Relaxed structures: amorphous Hf35Si34Ta31 oxide

A learned potential made each cell by melting and quenching, and DFT then relaxed it at 0 K.

A cell of the glass, with its volume free (Hf12O71Si11Ta10), relaxed in r2SCAN+rVV10:
104
Lattice="11.3351 0 0 0 11.3351 0 0 0 11.3351" pbc="T T T"
O 5.114 10.783 0.066
Hf 2.08 4.054 0.226
O 4.756 8.146 0.235
O 8.68 0.51 0.347
O 9.299 8.949 0.332
Si 1.667 9.276 0.595
Hf 10.296 10.579 0.582
O 6.946 4.233 0.942
O 5.515 1.878 1.003
O 5.151 5.911 1.081
O 8.075 6.776 1.058
Ta 5.14 3.674 1.237
O 0.064 6.932 1.242
Si 5.146 0.331 1.391
O 2.454 8.188 1.524
O 0.68 10.05 1.626
O 3.249 3.431 1.908
O 1.367 4.861 2.116
Ta 4.462 7.609 2.109
O 3.73 0.426 2.181
Ta 7.039 5.708 2.188
O 6.367 11.196 2.328
Hf 8.142 0.626 2.644
Ta 1.324 6.816 2.608
O 9.943 11.022 2.645
O 8.439 2.521 2.777
O 3.242 6.423 2.973
O 6.088 7.161 3.021
O 5.486 4.332 3.095
O 4.43 9.195 3.11
O 8.179 5.039 3.515
Ta 2.29 3.866 3.6
Si 3.235 0.731 3.701
O 0.774 8.444 3.704
O 1.714 0.203 3.855
Hf 0.086 10.453 3.915
O 0.891 2.823 4.022
O 3.544 2.301 4.114
Si 8.374 3.495 4.076
O 0.808 6.05 4.328
O 7.988 0.289 4.594
Si 4.643 9.708 4.642
O 4.134 11.236 4.744
O 7.076 3.049 4.936
O 9.731 3.454 4.911
O 6.192 9.752 5.049
Hf 5.276 3.762 5.102
O 3.232 4.606 5.097
O 10.527 9.222 5.435
Ta 0.21 7.557 5.458
O 10.86 0.368 5.566
O 3.808 8.757 5.602
Si 7.03 10.972 5.715
Hf 11.067 2.398 5.815
O 5.871 5.293 6.175
O 10.245 6.483 6.317
O 6.166 0.684 6.585
O 1.156 3.6 6.614
O 1.505 7.904 6.646
O 7.928 10.117 6.795
O 4.418 3.097 6.907
Ta 2.835 4.233 7.129
Hf 9.951 10.496 7.223
O 9.832 2.168 7.36
O 5.594 7.65 7.366
Hf 3.417 8.062 7.384
O 3.143 6.017 7.456
Si 6.147 6.087 7.539
O 7.72 6.55 7.758
O 0.318 9.989 7.91
O 7.35 3.142 7.98
O 9.366 8.458 8.047
Ta 9.74 6.492 8.144
Hf 5.885 1.804 8.181
Hf 7.275 8.657 8.189
Si 8.931 3.091 8.374
O 9.515 4.615 8.37
O 1.782 1.175 8.503
O 3.196 9.85 8.513
O 0.26 6.528 8.717
O 5.559 5.509 8.939
O 5.831 9.846 8.932
O 2.58 3.697 8.957
O 9.163 11.117 9.05
O 4.233 1.619 9.297
Hf 1.435 10.731 9.262
Si 2.715 2.115 9.435
O 3.923 7.749 9.38
O 6.906 0.981 9.64
O 9.105 2.372 9.83
Si 8.46 0.884 10.048
O 7.381 7.974 10.089
Ta 4.43 9.552 10.112
O 9.699 6.75 10.287
Hf 4.459 6.172 10.471
Ta 0.415 6.509 10.618
O 0.119 11.309 10.597
O 0.868 8.522 10.706
O 2.139 2.182 10.95
O 0.271 4.679 10.944
O 2.401 6.055 10.884
O 4.165 4.142 10.98
O 2.665 10.192 11.02
Si 8.578 7.641 11.108

A cell of the glass, with its volume free (Hf11O69Si11Ta10), relaxed in r2SCAN+rVV10:
101
Lattice="10.9966 0 0 0 10.9966 0 0 0 10.9966" pbc="T T T"
Ta 9.002 9.308 0.1
O 7.714 4.642 0.276
Hf 1.634 9.441 0.281
O 5.888 6.47 0.552
O 3.389 2.866 0.729
O 0.48 6.812 0.746
Hf 5.153 9.874 0.815
O 8.279 7.838 1.052
O 9.33 10.625 1.244
O 1.047 4.303 1.322
Ta 5.041 2.189 1.43
O 3.27 9.738 1.432
Si 6.833 7.236 1.627
Si 0.186 5.623 1.756
O 9.652 5.13 1.861
O 1.089 1.626 2.009
O 9.219 2.287 1.971
O 6.398 3.34 1.994
O 6.014 8.565 2.039
O 0.769 9.935 2.028
O 5.746 0.472 2.058
Ta 8.309 3.824 2.122
Ta 2.181 3.09 2.2
Hf 10.501 0.521 2.787
O 7.186 6.092 2.767
O 4.048 2.384 3.06
O 3.066 4.967 3.094
O 2.649 7.717 3.111
O 0.637 5.996 3.258
Hf 2.313 9.69 3.468
Si 2.196 6.278 3.593
O 3.874 10.736 3.902
O 7.535 1.336 4.04
O 9.67 10.127 3.971
O 8.181 3.991 4.11
Hf 5.673 0.397 4.199
O 1.68 3.154 4.18
O 1.122 0.235 4.354
O 10.186 1.925 4.418
Ta 6.668 5.503 4.547
O 5.301 4.322 4.59
O 5.755 7.053 4.853
O 0.232 8.131 4.967
Hf 3.343 4.076 5.054
Si 9.906 9.055 5.141
O 2.342 6.013 5.244
O 6.267 9.843 5.154
Ta 8.498 2.211 5.287
O 2.649 9.007 5.443
O 8.571 8.227 5.475
Hf 1.018 1.81 5.555
O 5.556 1.62 5.801
O 3.061 2.128 5.978
Hf 6.724 8.303 6.171
O 7.469 5.913 6.344
Hf 1.431 7.517 6.464
O 8.369 0.699 6.623
O 7.631 3.353 6.63
O 10.318 9.893 6.552
Si 3.495 9.455 6.721
Si 4.313 1.478 6.774
O 10.246 2.194 6.835
O 1.28 3.782 6.941
O 3.95 4.395 6.96
O 3.972 10.922 7.029
O 4.669 8.381 7.117
Si 8.095 4.748 7.277
O 1.118 0.577 7.435
O 9.703 4.718 7.427
Ta 9.887 0.322 7.625
O 0.057 7.429 7.803
O 2.435 8.904 7.848
O 2.57 6.358 8.033
O 7.027 9.137 7.976
O 4.453 2.074 8.3
Ta 10.879 3.455 8.351
Ta 2.749 4.426 8.372
O 7.517 4.925 8.835
O 6.554 0.72 8.856
O 5.266 6.548 8.913
Ta 3.851 7.775 8.916
Si 1.325 1.08 9.011
Si 7.239 10.272 9.035
O 1.867 2.603 9.076
O 10.693 1.452 9.185
O 0.883 4.91 9.237
O 8.906 10.459 9.158
Si 5.396 1.628 9.547
Hf 0.416 6.864 9.66
O 9.638 3.653 9.819
O 3.832 4.63 9.863
O 9.462 6.347 9.941
O 4.573 9.089 10.018
Si 8.728 4.952 10.058
O 1.82 10.991 10.059
Hf 5.773 5.086 10.178
O 2.293 7.798 10.202
O 5.846 2.938 10.394
O 10.731 8.897 10.417
O 7.075 9.779 10.602
O 4.794 0.769 10.796

A cell of the glass, with its volume free (Hf11O69Si11Ta10), relaxed in r2SCAN+rVV10:
101
Lattice="10.9601 0 0 0 10.9601 0 0 0 10.9601" pbc="T T T"
O 8.46 5.718 0.327
Ta 5.505 1.644 0.439
O 9.349 0.17 0.69
O 5.18 6.391 0.713
Hf 1.621 9.204 0.712
O 2.656 5.026 0.817
Si 1.829 6.39 0.941
O 10.342 8.882 1.076
O 0.884 0.387 1.239
Ta 1.643 2.105 1.349
O 3.564 1.576 1.413
Hf 8.88 2.294 1.363
Ta 9.384 7.062 1.353
O 0.32 6.078 1.495
O 6.879 2.758 1.577
O 10.875 3.094 1.638
O 2.743 7.594 1.645
O 5.816 0.231 1.735
O 7.932 8.109 2.065
Hf 4.744 7.158 2.484
Ta 10.337 10.561 2.498
O 8.654 3.834 2.749
O 1.171 9.426 2.73
O 9.205 1.07 2.897
O 4.949 3.379 2.937
O 6.34 5.871 2.973
O 9.432 6.238 2.998
O 2.002 2.735 3.101
Ta 6.679 4.082 3.074
O 5.012 9.071 3.115
Hf 10.655 4.547 3.189
Si 5.842 10.471 3.199
O 3.675 5.912 3.416
Hf 3.764 1.907 3.561
Si 8.115 8.69 3.592
O 9.659 9.206 3.683
O 7.316 10.069 3.687
O 0.379 0.439 4.036
O 5.569 0.802 4.214
O 3.124 0.112 4.31
O 1.143 5.391 4.339
O 10.552 3.082 4.511
Hf 1.812 9.731 4.586
O 7.62 7.646 4.689
O 2.637 7.945 4.944
O 6.668 3.634 4.964
Si 0.024 1.674 5.094
Ta 2.737 6.065 5.079
O 4.007 2.569 5.47
O 4.45 5.187 5.696
O 1.426 1.811 5.956
O 9.851 1.075 6.063
Hf 6.031 1.641 6.087
O 9.333 6.174 6.067
Si 7.901 6.945 6.109
Si 5.842 4.573 6.153
O 0.863 9.961 6.384
O 6.795 5.835 6.492
O 7.435 0.344 6.646
O 2.398 6.005 6.944
Ta 3.016 1.929 6.964
O 4.636 0.856 7.206
O 5.857 3.352 7.222
O 7.889 8.092 7.238
Si 8.878 0.692 7.268
O 10.633 4.336 7.499
Si 10.069 5.855 7.482
O 5.294 9.391 7.82
O 0.064 7.106 7.85
O 8.559 2.068 8.101
O 2.76 3.281 8.182
Ta 0.883 10.495 8.15
O 9.707 10.513 8.195
O 2.632 0.421 8.297
O 0.449 1.406 8.427
O 2.427 8.957 8.402
Hf 1.87 6.934 8.556
O 8.974 5.89 8.683
Hf 6.879 8.687 8.78
Hf 0.372 3.301 9.023
Ta 4.029 10.13 9.028
O 1.366 5.068 9.421
O 3.894 6.147 9.372
Si 8.16 2.701 9.51
O 7.338 4.088 9.506
O 6.573 6.581 9.466
O 7.662 10.314 9.527
Si 7.872 5.584 9.766
O 5.064 0.522 9.94
O 0.378 9.747 9.888
Hf 3.225 4.26 10.009
O 5.098 8.496 10.042
Si 5.087 6.889 10.188
Ta 9.367 9.847 10.226
O 9.622 2.994 10.254
O 8.685 8.113 10.298
O 7.412 1.722 10.546
O 1.805 2.76 10.54
O 1.477 7.389 10.612
O 4.781 3.215 10.658
O 3.1 10 10.758
